Relaxed point defects in Cd3In3As2PSe3 (Cm)

Each is one defect in a periodic cell, named by the atoms that it adds and removes. Nearby atoms may have rearranged, and its site needn't be the most stable one. Unless it was free, the lattice is the bulk crystal's, which may come from another functional.

One Se vacancy (As8Cd12In12P4Se11, charge +2), relaxed in r2SCAN:
47
Lattice="-6.1899 -6.4346 7.0695 -6.1899 6.4346 7.0695 -8.6672 -6.4346 -7.0711" pbc="T T T"
Se -9.914 -4.36 -3.644
Cd -11.184 -6.433 -2.519
Cd -7.668 -3.859 -2.433
P -11.161 -6.436 0.01
As -11.118 -2.199 -0.017
As -3.701 -2.132 0.004
P -7.399 -0.001 0
As -7.421 -4.297 0.073
In -12.419 -0.003 0.303
In -12.414 -8.519 0.77
In -8.76 -6.438 0.796
In -12.413 -4.354 0.77
In -4.901 -4.3 0.817
In -8.626 -2.064 0.817
In -4.985 -0.002 0.822
Se -12.352 -8.558 3.427
Se -8.689 -6.435 3.44
Se -12.353 -4.311 3.428
Se -16.109 -2.078 3.425
Se -16.068 -6.434 3.528
Se -4.964 -4.318 3.467
Se -8.7 -2.142 3.46
Se -4.957 0 3.463
Se -8.699 2.14 3.46
Cd -17.333 -8.621 4.403
Cd -17.337 -4.251 4.408
Cd -6.178 -2.16 4.413
Cd -6.179 2.159 4.412
Cd -9.89 -8.563 4.477
Cd -13.571 -6.434 4.518
Cd -9.892 -4.307 4.477
Cd -13.862 -2.573 4.631
Cd -9.388 0 4.76
P -6.216 -6.434 7.041
As -6.218 -2.119 7.037
As -6.218 2.119 7.037
As -9.892 -4.307 7.075
As -17.308 -4.239 7.057
As -13.608 -2.14 7.138
P -9.896 0 7.184
In -7.387 -4.309 7.833
In -7.387 4.309 7.833
In -14.814 -4.372 7.886
In -11.089 -2.138 7.885
In -7.463 0.001 7.968
Se -11.152 -2.118 10.535
Cd -12.43 0 11.542

One Se vacancy (As8Cd12In12P4Se11, charge -2), relaxed in r2SCAN:
47
Lattice="-6.1899 -6.4346 7.0695 -6.1899 6.4346 7.0695 -8.6672 -6.4346 -7.0711" pbc="T T T"
Se -9.608 -4.398 -3.543
Cd -6.72 -4.656 -2.704
Cd -11.064 -6.441 -2.585
As -7.445 -4.23 -0.061
As -14.862 -8.591 0.017
P -11.123 -6.498 -0.016
As -14.852 -4.287 0.011
As -3.76 -2.174 -0.029
As -11.188 -2.128 -0.023
P -14.849 -0.052 0.075
In -8.66 -6.426 0.723
In -12.314 -8.628 0.8
In -12.307 -4.378 0.786
In -8.703 -2.087 0.844
In -5.011 0.011 0.772
In -4.994 -4.355 0.864
In -12.654 -0.418 1.52
Se -8.586 -6.389 3.425
Se -8.609 2.215 3.379
Se -12.386 -8.53 3.459
Se -16.117 -6.411 3.478
Se -12.358 -4.321 3.454
Se -5.027 -4.236 3.534
Se -16.151 -2.253 3.527
Se -8.878 -1.843 3.522
Se -4.923 0.01 3.456
Cd -13.437 -1.838 3.943
Cd -17.193 -8.688 4.41
Cd -9.883 -8.524 4.391
Cd -9.846 -4.201 4.394
Cd -13.62 -6.432 4.526
Cd -6.349 -2.051 4.461
Cd -10.454 0.434 4.469
Cd -6.175 2.174 4.451
Cd -17.436 -4.382 4.666
As -13.608 -2.097 6.752
P -13.638 -6.417 7.081
As -9.883 -4.277 7.052
P -9.923 0.038 7.058
As -17.483 -4.578 7.31
In -14.885 -4.265 7.757
In -11.163 -2.076 7.798
In -7.388 -4.377 7.936
In -7.499 -0.003 7.866
In -7.479 4.319 7.916
Se -11.077 -2.137 10.491
Cd -12.309 -0.03 11.659

One Se vacancy (As8Cd12In12P4Se11, charge -1, atomic moments summing to 0.5 μB), relaxed in r2SCAN:
47
Lattice="-6.1899 -6.4346 7.0695 -6.1899 6.4346 7.0695 -8.6672 -6.4346 -7.0711" pbc="T T T"
Se -9.662 -4.384 -3.525
Cd -6.898 -4.701 -2.716
Cd -11.092 -6.448 -2.558
As -7.427 -4.273 -0.069
P -11.128 -6.482 0.013
As -3.737 -2.163 -0.019
As -11.196 -2.117 0.009
P -14.831 -0.036 0.104
In -12.338 -8.595 0.817
In -8.671 -6.441 0.759
In -12.326 -4.367 0.802
In -8.688 -2.089 0.792
In -5.006 0.009 0.775
In -4.973 -4.336 0.857
In -12.558 -0.234 1.405
Se -8.579 -6.404 3.45
Se -8.684 2.156 3.385
Se -12.396 -8.601 3.478
Se -16.119 -6.43 3.452
Se -12.379 -4.259 3.464
Se -5.001 -4.249 3.522
Se -16.068 -2.196 3.533
Se -8.844 -1.907 3.478
Se -4.931 0.002 3.456
Cd -13.385 -1.751 4.039
Cd -17.243 -8.658 4.43
Cd -9.886 -8.536 4.404
Cd -9.86 -4.226 4.396
Cd -6.215 2.145 4.444
Cd -13.616 -6.429 4.495
Cd -6.326 -2.072 4.458
Cd -10.384 0.281 4.461
Cd -17.386 -4.358 4.594
As -13.603 -2.1 6.804
P -9.952 0.027 7.044
P -13.627 -6.423 7.055
As -9.883 -4.28 7.052
As -6.205 -2.16 7.084
As -6.192 2.149 7.073
As -17.457 -4.5 7.245
In -14.872 -4.286 7.757
In -11.16 -2.094 7.824
In -7.507 0 7.834
In -7.399 -4.368 7.947
In -7.452 4.324 7.927
Se -11.11 -2.151 10.509
Cd -12.29 -0.022 11.676

One P vacancy (As8Cd12In12P3Se12, charge -3), relaxed in r2SCAN:
47
Lattice="-6.1899 -6.4346 7.0695 -6.1899 6.4346 7.0695 -8.6672 -6.4346 -7.0711" pbc="T T T"
Se -9.911 -4.291 -3.765
Cd -11.035 -6.437 -2.644
Cd -7.529 -4.259 -2.606
P -11.094 -6.432 -0.07
As -7.424 -4.204 0.024
As -3.511 -2.128 0.037
As -11.287 -1.99 0.037
P -7.41 0 0.008
In -12.33 -8.539 0.706
In -8.667 -6.431 0.741
In -12.335 -4.328 0.704
In -4.911 0.002 0.704
In -8.752 -2.052 0.797
In -4.875 -4.251 0.851
In -13.063 -0.002 1.053
Se -16.103 -2.152 3.308
Se -12.399 -8.568 3.423
Se -8.767 -6.432 3.388
Se -12.402 -4.3 3.423
Se -4.902 0.001 3.39
Se -16.112 -6.438 3.498
Se -5.031 -4.405 3.513
Se -8.664 -2.112 3.475
Se -8.67 2.109 3.478
Se -12.355 -0.002 3.695
Cd -6.116 -2.134 4.439
Cd -6.125 2.13 4.438
Cd -17.363 -8.651 4.463
Cd -9.939 -8.586 4.495
Cd -13.62 -6.433 4.509
Cd -9.942 -4.277 4.497
Cd -17.361 -4.226 4.469
Cd -13.72 -2.177 4.469
Cd -9.851 -0.006 4.636
As -17.477 -4.445 7.112
As -9.702 -4.3 7.108
As -13.619 -2.23 7.1
As -6.182 -2.128 7.056
As -6.187 2.125 7.056
P -9.908 0.001 7.178
In -6.884 -4.7 7.412
In -6.887 4.695 7.427
In -14.941 -4.386 7.871
In -11.071 -2.179 7.923
In -7.444 -0.004 7.896
Se -11.228 -2.03 10.587
Cd -12.702 -0.001 12.022

One P vacancy (As8Cd12In12P3Se12, charge +1), relaxed in r2SCAN:
47
Lattice="-6.1899 -6.4346 7.0695 -6.1899 6.4346 7.0695 -8.6672 -6.4346 -7.0711" pbc="T T T"
Se -9.895 -4.247 -3.591
Cd -11.146 -6.341 -2.556
Cd -7.442 -4.235 -2.55
As -3.774 -2.116 -0.062
As -14.85 -8.646 -0.008
P -11.108 -6.365 -0.014
As -14.783 -4.413 0.002
As -7.52 -4.185 0.054
As -11.355 -1.87 0.061
In -8.666 -6.459 0.706
In -12.357 -8.433 0.762
In -4.997 -4.32 0.755
In -12.252 -4.23 0.822
In -8.79 -1.972 0.839
In -4.999 0.056 0.836
In -12.876 0.307 0.868
Se -12.389 -8.545 3.437
Se -8.706 -6.451 3.403
Se -4.905 -4.227 3.443
Se -16.063 -6.406 3.463
Se -12.323 -4.312 3.48
Se -16.063 -2.076 3.495
Se -8.709 -2.096 3.485
Se -4.947 -0.007 3.476
Se -12.423 0.061 3.503
Se -8.694 2.085 3.461
Cd -9.907 -8.628 4.373
Cd -17.283 -8.519 4.535
Cd -13.584 -6.427 4.518
Cd -17.275 -4.285 4.497
Cd -9.854 -4.279 4.505
Cd -13.526 -2.155 4.46
Cd -6.236 -2.118 4.463
Cd -6.249 2.112 4.457
Cd -9.956 -0.002 4.564
P -13.611 -6.404 7.075
As -9.605 -4.444 7.104
As -17.377 -4.242 7.092
As -13.535 -2.215 7.08
P -9.929 -0.006 7.113
In -10.953 -2.257 7.816
In -6.948 -4.624 7.923
In -14.869 -4.34 7.871
In -7.489 -0.109 7.882
In -7.695 3.774 8.073
Se -11.077 -2.247 10.51
Cd -12.344 -0.032 10.778

One P vacancy (As8Cd12In12P3Se12, charge -1), relaxed in r2SCAN:
47
Lattice="-6.1899 -6.4346 7.0695 -6.1899 6.4346 7.0695 -8.6672 -6.4346 -7.0711" pbc="T T T"
Se -9.932 -4.258 -3.589
Cd -11.087 -6.435 -2.569
Cd -7.469 -4.247 -2.574
As -14.834 -8.504 0.018
P -11.072 -6.438 -0.016
As -14.836 -4.37 0.016
As -7.416 -4.171 0.047
As -3.44 -2.066 0.02
P -7.399 0 0.004
As -11.347 -1.959 0.111
In -8.63 -6.435 0.7
In -4.914 0.002 0.743
In -12.312 -8.538 0.752
In -12.314 -4.34 0.752
In -4.832 -4.194 0.752
In -8.773 -2.019 0.798
In -13.287 -0.014 0.855
Se -8.733 -6.43 3.403
Se -4.91 0.004 3.415
Se -12.364 -8.555 3.456
Se -16.109 -6.436 3.477
Se -12.368 -4.312 3.457
Se -4.923 -4.199 3.454
Se -16.127 -2.185 3.487
Se -8.703 -2.081 3.471
Se -12.517 0 3.483
Se -8.706 2.083 3.471
Cd -9.898 -8.619 4.49
Cd -13.615 -6.434 4.509
Cd -9.906 -4.242 4.494
Cd -13.662 -2.183 4.498
Cd -6.223 -2.05 4.49
Cd -10.014 0 4.535
Cd -6.228 2.059 4.488
Cd -17.302 -8.558 4.586
Cd -17.307 -4.32 4.594
As -9.631 -4.365 7.091
As -13.606 -2.264 7.118
P -9.973 0 7.101
As -17.539 -4.488 7.188
In -11.024 -2.239 7.824
In -6.942 -4.473 7.859
In -14.963 -4.418 7.867
In -7.523 -0.003 7.872
In -6.948 4.463 7.869
Se -11.116 -2.227 10.527
Cd -12.369 0.006 10.794

One P vacancy (As8Cd12In12P3Se12, charge -2, atomic moments summing to 0.5 μB), relaxed in r2SCAN:
47
Lattice="-6.1899 -6.4346 7.0695 -6.1899 6.4346 7.0695 -8.6672 -6.4346 -7.0711" pbc="T T T"
Se -9.9 -4.302 -3.759
Cd -11.031 -6.437 -2.617
Cd -7.512 -4.26 -2.604
P -11.062 -6.435 -0.041
As -7.424 -4.203 0.028
As -3.523 -2.132 0.033
As -11.274 -2.026 0.016
P -7.407 0.001 0.005
In -12.335 -8.52 0.722
In -12.335 -4.35 0.721
In -4.909 0 0.725
In -8.634 -6.433 0.784
In -8.739 -2.042 0.808
In -4.88 -4.263 0.857
In -12.977 0.002 0.885
Se -16.09 -2.136 3.306
Se -12.4 -8.562 3.428
Se -12.401 -4.305 3.429
Se -4.891 -0.002 3.402
Se -16.122 -6.437 3.484
Se -8.718 -6.433 3.461
Se -5.041 -4.404 3.54
Se -8.679 -2.103 3.475
Se -8.683 2.103 3.476
Se -12.421 0.001 3.56
Cd -17.359 -8.641 4.444
Cd -17.358 -4.232 4.444
Cd -6.134 -2.119 4.441
Cd -6.142 2.111 4.441
Cd -9.946 -8.599 4.49
Cd -13.632 -6.433 4.506
Cd -9.947 -4.266 4.493
Cd -13.702 -2.172 4.467
Cd -9.922 -0.002 4.583
As -17.462 -4.407 7.084
As -9.71 -4.304 7.105
As -13.615 -2.23 7.099
As -6.178 -2.094 7.055
P -9.94 0 7.14
As -6.179 2.09 7.054
In -6.929 -4.612 7.529
In -6.934 4.608 7.524
In -14.928 -4.392 7.877
In -11.071 -2.172 7.928
In -7.48 -0.002 7.883
Se -11.233 -2.038 10.61
Cd -12.619 -0.004 12.01

One As vacancy (As7Cd12In12P4Se12, charge -3), relaxed in r2SCAN:
47
Lattice="-6.1899 -6.4346 7.0695 -6.1899 6.4346 7.0695 -8.6672 -6.4346 -7.0711" pbc="T T T"
Se -9.927 -4.329 -3.636
Cd -7.474 -4.303 -2.551
Cd -11.24 -6.426 -2.511
Cd -4.054 -2.15 -2.103
As -11.133 -2.151 -0.005
P -7.257 -0.023 0.041
P -11.141 -6.365 0.054
As -7.229 -4.281 0.059
In -4.515 -0.376 0.306
In -8.566 -2.111 0.717
In -12.31 -8.542 0.767
In -12.472 -4.3 0.796
In -12.54 -0.051 0.802
In -8.673 -6.356 0.874
Se -4.947 -4.335 3.298
Se -4.918 -0.002 3.293
Se -12.493 -8.57 3.413
Se -16.102 -6.42 3.421
Se -8.619 -2.125 3.401
Se -8.749 -6.552 3.547
Se -12.376 -4.3 3.477
Se -12.373 -0.013 3.477
Se -8.745 2.235 3.533
Se -16.086 -2.133 3.672
Cd -17.323 -8.582 4.426
Cd -6.064 -2.159 4.356
Cd -6.196 2.062 4.446
Cd -17.431 -4.308 4.48
Cd -9.828 -4.269 4.451
Cd -13.572 -2.152 4.547
Cd -9.836 -0.016 4.506
Cd -13.66 -6.427 4.565
As -6.141 -2.154 6.996
As -17.324 -4.372 7.112
As -9.909 -4.257 7.067
P -9.873 -0.005 7.055
As -6.323 2.311 7.087
P -6.325 6.295 7.116
As -13.628 -2.141 7.163
In -10.582 2.497 7.4
In -7.39 -4.346 7.786
In -7.431 0.016 7.771
In -14.769 -4.415 7.937
In -11.087 -2.067 7.893
In -8.088 4.356 8.075
Se -11.166 -2.124 10.564
Cd -12.407 0.063 11.612

One As vacancy (As7Cd12In12P4Se12, charge +1), relaxed in r2SCAN:
47
Lattice="-6.1899 -6.4346 7.0695 -6.1899 6.4346 7.0695 -8.6672 -6.4346 -7.0711" pbc="T T T"
Se -9.909 -4.305 -3.628
Cd -7.427 -4.331 -2.688
Cd -11.162 -6.396 -2.471
As -14.814 -8.504 -0.021
As -7.487 -4.26 -0.048
As -11.133 -2.121 -0.024
P -11.23 -6.338 0.068
P -7.133 -0.146 0.056
In -12.304 -8.556 0.737
In -8.786 -6.419 0.771
In -12.509 -4.215 0.83
In -8.641 -2.042 0.844
In -4.532 -0.281 0.818
In -12.466 -0.016 0.801
Se -12.39 -8.582 3.441
Se -16.012 -6.434 3.479
Se -8.614 -6.371 3.463
Se -12.428 -4.287 3.48
Se -4.917 -4.263 3.487
Se -16.175 -2.071 3.478
Se -8.665 -2.127 3.481
Se -12.391 -0.043 3.462
Se -4.915 0.055 3.464
Se -8.605 1.999 3.463
Cd -9.83 -8.63 3.744
Cd -17.29 -8.573 4.415
Cd -9.952 -4.254 4.445
Cd -6.173 -2.059 4.437
Cd -17.239 -4.297 4.47
Cd -13.688 -2.153 4.458
Cd -6.135 2.194 4.534
Cd -13.56 -6.44 4.59
Cd -9.967 -0.046 4.555
As -9.888 -4.332 7.047
P -6.243 -6.394 7.108
As -17.249 -4.36 7.092
As -13.66 -2.153 7.086
P -9.846 -0.106 7.105
As -6.41 2.437 7.125
In -14.667 -4.487 7.835
In -7.392 -4.23 7.835
In -11.142 -2.207 7.881
In -7.381 0.112 7.887
In -7.924 4.656 7.902
In -11.417 1.557 8.071
Se -11.129 -2.099 10.534
Cd -12.324 0.006 11.651

One As vacancy (As7Cd12In12P4Se12, charge -1), relaxed in r2SCAN:
47
Lattice="-6.1899 -6.4346 7.0695 -6.1899 6.4346 7.0695 -8.6672 -6.4346 -7.0711" pbc="T T T"
Se -9.897 -4.315 -3.607
Cd -7.438 -4.34 -2.568
Cd -11.191 -6.407 -2.48
As -14.78 -8.585 -0.018
As -7.16 -4.231 0.031
As -11.12 -2.152 -0.013
P -7.161 -0.092 0.044
P -11.142 -6.32 0.073
P -0.202 -0.164 0.101
In -12.266 -8.541 0.729
In -8.636 -6.301 0.773
In -12.505 -4.257 0.801
In -8.56 -2.12 0.754
In -12.563 -0.088 0.798
In -4.544 -0.146 0.787
Se -12.421 -8.58 3.438
Se -4.962 -4.357 3.443
Se -8.628 -2.142 3.427
Se -16.053 -6.438 3.46
Se -8.644 -6.362 3.484
Se -12.425 -4.279 3.477
Se -16.259 -2.119 3.463
Se -12.404 -0.049 3.469
Se -4.962 0.046 3.49
Se -8.638 2.01 3.466
Cd -9.865 -8.617 3.773
Cd -17.322 -8.58 4.42
Cd -13.74 -2.152 4.44
Cd -6.112 -2.169 4.428
Cd -17.374 -4.323 4.494
Cd -9.945 -4.21 4.494
Cd -13.602 -6.419 4.578
Cd -9.938 -0.112 4.567
Cd -6.162 2.176 4.587
As -17.315 -4.41 7.12
As -9.894 -4.199 7.096
As -13.698 -2.148 7.081
P -9.871 -0.059 7.097
As -6.41 2.359 7.181
In -14.727 -4.479 7.832
In -7.376 -4.328 7.831
In -7.424 0.002 7.821
In -10.625 2.308 7.798
In -11.173 -2.07 7.877
In -8.306 4.401 7.888
Se -11.171 -2.117 10.55
Cd -12.351 -0.003 11.711

One As vacancy (As7Cd12In12P4Se12, charge -2, atomic moments summing to 0.6 μB), relaxed in r2SCAN:
47
Lattice="-6.1899 -6.4346 7.0695 -6.1899 6.4346 7.0695 -8.6672 -6.4346 -7.0711" pbc="T T T"
Se -9.926 -4.325 -3.634
Cd -7.476 -4.309 -2.564
Cd -11.227 -6.424 -2.511
Cd -3.961 -2.155 -2.067
As -14.771 -8.587 -0.046
As -7.254 -4.288 0.049
As -11.128 -2.149 -0.012
P -0.119 -0.096 0.014
P -7.264 -0.022 0.043
P -11.144 -6.363 0.054
In -4.553 -0.273 0.423
In -8.562 -2.109 0.737
In -12.275 -8.543 0.814
In -12.455 -4.288 0.807
In -12.525 -0.058 0.805
In -8.681 -6.37 0.88
Se -4.934 -4.317 3.286
Se -4.914 -0.01 3.296
Se -16.096 -6.427 3.43
Se -8.611 -2.127 3.414
Se -12.42 -8.57 3.495
Se -12.392 -4.292 3.477
Se -16.155 -2.131 3.543
Se -12.386 -0.02 3.474
Se -8.762 -6.556 3.574
Se -8.759 2.236 3.557
Cd -17.333 -8.585 4.419
Cd -9.846 -4.259 4.448
Cd -6.063 -2.16 4.379
Cd -6.205 2.075 4.423
Cd -17.417 -4.31 4.476
Cd -13.641 -2.149 4.491
Cd -9.852 -0.029 4.509
Cd -13.658 -6.421 4.567
As -17.323 -4.372 7.109
As -9.901 -4.217 7.059
As -13.662 -2.144 7.122
P -9.87 -0.049 7.054
As -6.314 2.267 7.066
In -10.65 2.391 7.487
In -7.395 -4.321 7.799
In -7.439 -0.011 7.793
In -14.775 -4.408 7.941
In -11.128 -2.071 7.885
In -7.965 4.36 7.916
Se -11.176 -2.122 10.553
Cd -12.409 0.061 11.58

One In vacancy (As8Cd12In11P4Se12, charge -3), loosely relaxed in r2SCAN:
47
Lattice="-6.1899 -6.4346 7.0695 -6.1899 6.4346 7.0695 -8.6672 -6.4346 -7.0711" pbc="T T T"
Se -9.911 -4.28 -3.605
Cd -7.359 -4.398 -2.651
Cd -11.089 -6.436 -2.542
As -14.834 -8.605 0
P -11.166 -6.435 0.017
As -14.835 -4.263 0.001
As -7.455 -4.257 -0.011
As -3.709 -2.161 -0.011
As -11.298 -1.755 0.116
P -14.669 0.002 0.105
In -12.25 -8.702 0.706
In -12.251 -4.17 0.705
In -8.785 -2.072 0.72
In -8.724 -6.433 0.763
In -4.954 -4.334 0.825
In -5.001 0.001 0.77
Se -12.353 0 3.332
Se -12.387 -8.579 3.43
Se -16.083 -6.436 3.443
Se -12.39 -4.288 3.43
Se -8.669 -2.097 3.443
Se -4.933 0.002 3.449
Se -8.671 2.097 3.443
Se -8.654 -6.432 3.45
Se -4.942 -4.328 3.476
Se -16.102 -2.159 3.466
Cd -9.906 -8.606 4.422
Cd -9.912 -4.261 4.422
Cd -6.19 -2.163 4.447
Cd -13.551 -2.033 4.421
Cd -6.193 2.166 4.448
Cd -13.6 -6.434 4.496
Cd -10.036 -0.001 4.534
Cd -17.285 -8.583 4.616
Cd -17.291 -4.294 4.617
P -13.61 -6.433 7.06
As -9.902 -4.27 7.059
As -13.644 -2.175 7.06
P -9.901 0.002 7.101
As -17.489 -4.683 7.189
In -14.975 -4.36 7.788
In -7.369 -4.431 7.825
In -7.367 4.433 7.83
In -11.145 -2.096 7.896
In -7.431 0 7.857
Se -11.131 -2.105 10.545
Cd -12.404 0 11.737

One In vacancy (As8Cd12In11P4Se12, charge -2, atomic moments summing to 0.5 μB), relaxed in r2SCAN:
47
Lattice="-6.1899 -6.4346 7.0695 -6.1899 6.4346 7.0695 -8.6672 -6.4346 -7.0711" pbc="T T T"
Se -9.895 -4.274 -3.577
Cd -7.336 -4.393 -2.63
Cd -11.093 -6.436 -2.532
As -14.787 -8.569 -0.006
P -11.142 -6.433 0.026
As -14.786 -4.299 -0.004
As -7.455 -4.224 0.005
As -3.693 -2.142 -0.018
As -11.346 -1.761 0.131
In -12.208 -8.686 0.72
In -12.208 -4.181 0.721
In -8.813 -2.058 0.733
In -8.691 -6.433 0.752
In -4.941 -4.333 0.81
In -5.005 0.002 0.791
Se -12.394 0.002 3.293
Se -12.385 -8.576 3.432
Se -8.638 -6.434 3.449
Se -12.386 -4.291 3.433
Se -8.687 -2.084 3.444
Se -8.687 2.086 3.444
Se -16.088 -6.437 3.45
Se -4.908 -4.296 3.469
Se -16.086 -2.164 3.493
Se -4.931 0 3.461
Cd -9.903 -8.605 4.408
Cd -9.904 -4.263 4.408
Cd -6.209 -2.16 4.439
Cd -13.527 -2.036 4.439
Cd -6.211 2.159 4.44
Cd -13.6 -6.434 4.495
Cd -10.078 0.001 4.512
Cd -17.277 -8.571 4.639
Cd -17.279 -4.304 4.64
P -6.258 -6.436 7.049
P -13.626 -6.434 7.068
As -9.88 -4.289 7.052
As -13.644 -2.206 7.074
P -9.894 0.002 7.082
As -17.532 -4.672 7.204
In -14.999 -4.373 7.802
In -7.358 -4.301 7.906
In -11.13 -2.098 7.879
In -7.442 0 7.867
In -7.361 4.3 7.905
Se -11.097 -2.141 10.538
Cd -12.339 -0.002 11.572

One interstitial Se atom (As8Cd12In12P4Se13, charge -2), loosely relaxed in r2SCAN:
49
Lattice="-6.1899 -6.4346 7.0695 -6.1899 6.4346 7.0695 -8.6672 -6.4346 -7.0711" pbc="T T T"
Se -8.3 -5.832 -4.38
Se -10.513 -3.863 -3.519
Cd -11.127 -6.267 -2.683
Cd -6.947 -4.512 -2.617
P -11.175 -6.425 -0.107
As -7.41 -4.279 -0.06
As -14.846 -8.631 0.045
As -14.851 -4.282 0.002
As -3.712 -2.144 -0.039
P -7.425 0.011 0.012
As -11.236 -2.023 0.153
In -8.74 -6.447 0.621
In -12.332 -8.527 0.783
In -12.341 -4.327 0.774
In -4.903 -4.34 0.771
In -8.671 -2.085 0.761
In -4.995 0.015 0.766
In -12.619 0.075 0.986
Se -8.94 -6.406 3.259
Se -4.918 -4.375 3.415
Se -12.478 -4.288 3.436
Se -8.454 -2.293 3.416
Se -16.204 -2.161 3.428
Se -4.987 -0.037 3.425
Se -12.37 -8.577 3.45
Se -8.573 2.131 3.458
Se -16.065 -6.422 3.579
Se -11.614 -0.237 3.734
Cd -13.594 -1.941 4.286
Cd -9.882 -8.62 4.416
Cd -10.002 -4.23 4.418
Cd -6.093 2.166 4.448
Cd -13.585 -6.458 4.541
Cd -17.332 -4.276 4.488
Cd -6.03 -2.233 4.501
Cd -17.743 -8.256 4.654
Cd -9.289 -0.136 4.757
P -6.268 -6.439 6.661
As -13.62 -2.158 6.942
As -9.855 -4.305 7.025
As -17.362 -4.328 7.115
P -9.767 -0.011 7.228
In -11.105 -2.127 7.781
In -7.368 4.432 7.787
In -14.843 -4.316 7.862
In -7.344 -4.437 8.016
In -7.361 -0.018 8.017
Se -11.367 -2.037 10.407
Cd -12.706 0.05 11.277

One interstitial Se atom (As8Cd12In12P4Se13, charge -1, atomic moments summing to 0.6 μB), relaxed in r2SCAN:
49
Lattice="-6.1899 -6.4346 7.0695 -6.1899 6.4346 7.0695 -8.6672 -6.4346 -7.0711" pbc="T T T"
Se -8.496 -5.328 -4.232
Se -10.981 -4.096 -3.806
Cd -11.191 -6.441 -2.608
Cd -6.907 -4.302 -2.494
P -11.134 -6.425 -0.065
As -14.829 -8.607 0.005
As -7.398 -4.254 0.035
As -3.704 -2.162 -0.024
P -7.413 0.01 0.013
As -11.217 -1.992 0.16
In -8.701 -6.45 0.673
In -12.328 -4.307 0.724
In -12.322 -8.525 0.791
In -4.887 -4.349 0.82
In -8.67 -2.06 0.799
In -4.982 -0.002 0.779
In -12.655 0.143 1.05
Se -8.748 -6.398 3.32
Se -12.483 -4.294 3.381
Se -16.11 -2.153 3.425
Se -8.558 -2.243 3.444
Se -5.041 -0.117 3.422
Se -12.267 -8.48 3.453
Se -16.018 -6.435 3.502
Se -4.863 -4.369 3.459
Se -8.585 2.138 3.461
Se -11.887 -0.166 3.665
Cd -10.027 -4.282 4.328
Cd -9.795 -8.565 4.435
Cd -13.6 -2.059 4.392
Cd -6.083 2.135 4.404
Cd -13.565 -6.425 4.549
Cd -17.259 -4.295 4.489
Cd -6.122 -2.276 4.471
Cd -17.424 -8.365 4.659
Cd -9.474 -0.076 4.659
As -9.911 -4.327 6.914
As -13.602 -2.174 7.016
As -6.171 2.127 7.028
As -17.354 -4.322 7.113
P -9.819 -0.021 7.161
In -7.385 -4.408 7.753
In -11.079 -2.154 7.813
In -7.384 4.341 7.811
In -14.842 -4.336 7.876
In -7.401 -0.021 7.926
Se -11.202 -2.092 10.455
Cd -12.496 -0.023 11.368
P -12.417 -0.076 13.864

One interstitial P atom (As8Cd12In12P5Se12, charge +1), loosely relaxed in r2SCAN:
49
Lattice="-6.1899 -6.4346 7.0695 -6.1899 6.4346 7.0695 -8.6672 -6.4346 -7.0711" pbc="T T T"
Se -9.955 -4.219 -3.682
Cd -7.391 -4.366 -2.909
Cd -11.147 -6.348 -2.614
As -7.311 -4.368 -0.208
P -11.133 -6.386 -0.072
As -10.945 -2.369 -0.076
As -3.657 -2.029 -0.051
P -7.467 -0.044 0.01
In -8.729 -6.37 0.746
In -4.843 -4.268 0.692
In -12.363 -8.42 0.758
In -12.413 -4.396 0.78
In -8.45 -2.255 0.767
In -5.045 0.039 0.789
P -13.358 -11.591 0.926
In -11.948 -0.641 1.44
Se -4.964 -4.167 3.345
Se -12.348 -8.56 3.407
Se -8.696 -6.373 3.394
Se -12.417 -4.353 3.426
Se -8.624 -2.164 3.414
Se -16.066 -2.02 3.407
Se -4.949 0.078 3.433
Se -16.052 -6.36 3.516
Se -8.716 2.088 3.514
Se -12.167 -0.238 3.969
Cd -17.36 -4.191 4.287
Cd -17.373 -8.482 4.372
Cd -9.875 -8.538 4.405
Cd -9.938 -4.253 4.405
Cd -6.169 -2.055 4.439
Cd -6.201 2.188 4.445
Cd -13.58 -6.485 4.542
Cd -13.695 -2.338 4.583
Cd -9.622 -0.082 4.743
P -6.34 -6.084 6.875
As -17.56 -4.284 6.94
As -10.133 -4.178 7.009
As -6.214 -2.027 7.043
As -6.218 2.252 7.062
As -13.84 -2.232 7.166
P -9.876 -0.024 7.234
In -7.68 -4.088 7.794
In -7.328 4.53 7.812
In -11.322 -2.036 7.906
In -7.45 0.088 7.947
In -15.004 -4.49 7.954
Se -11.207 -2.057 10.563
Cd -12.396 0.164 11.4

One interstitial P atom (As8Cd12In12P5Se12, charge +3), loosely relaxed in r2SCAN:
49
Lattice="-6.1899 -6.4346 7.0695 -6.1899 6.4346 7.0695 -8.6672 -6.4346 -7.0711" pbc="T T T"
Se -9.937 -4.307 -3.635
Cd -7.369 -4.296 -2.806
Cd -11.188 -6.406 -2.581
As -7.289 -4.289 -0.154
As -10.982 -2.408 -0.106
P -14.696 -12.612 0.042
As -14.741 -8.782 0.005
P -11.016 -6.25 -0.047
As -3.67 -2.036 -0.002
P -7.529 -0.002 0.059
In -8.602 -6.332 0.816
In -8.522 -2.202 0.831
P -13.619 -10.787 0.949
In -12.138 -8.228 0.899
In -12.444 -4.356 0.871
In -12.146 -0.404 0.91
In -5.117 -0.024 0.888
Se -4.935 -4.304 3.341
Se -12.333 -8.479 3.49
Se -8.583 -6.387 3.462
Se -12.408 -4.327 3.478
Se -8.61 -2.168 3.469
Se -12.309 -0.104 3.498
Se -4.994 0.011 3.525
Se -16.081 -6.429 3.556
Se -16.097 -2.107 3.562
Se -8.75 2.121 3.566
Cd -17.374 -8.587 4.36
Cd -17.402 -4.276 4.395
Cd -9.901 -4.292 4.353
Cd -6.122 -2.221 4.413
Cd -9.84 -8.486 4.456
Cd -13.605 -2.2 4.502
Cd -6.241 2.158 4.46
Cd -13.612 -6.414 4.597
Cd -9.843 -0.097 4.568
As -10.21 -4.275 6.969
As -17.563 -4.302 7.064
As -13.736 -2.154 7.102
P -9.854 -0.096 7.105
As -6.235 2.155 7.086
In -10.982 2.105 7.763
In -7.867 -4.331 7.937
In -14.855 -4.343 8.042
In -11.253 -2.057 7.958
In -7.479 -0.006 8.016
In -7.419 4.355 8.023
Se -11.207 -2.114 10.596
Cd -12.314 0.1 11.588
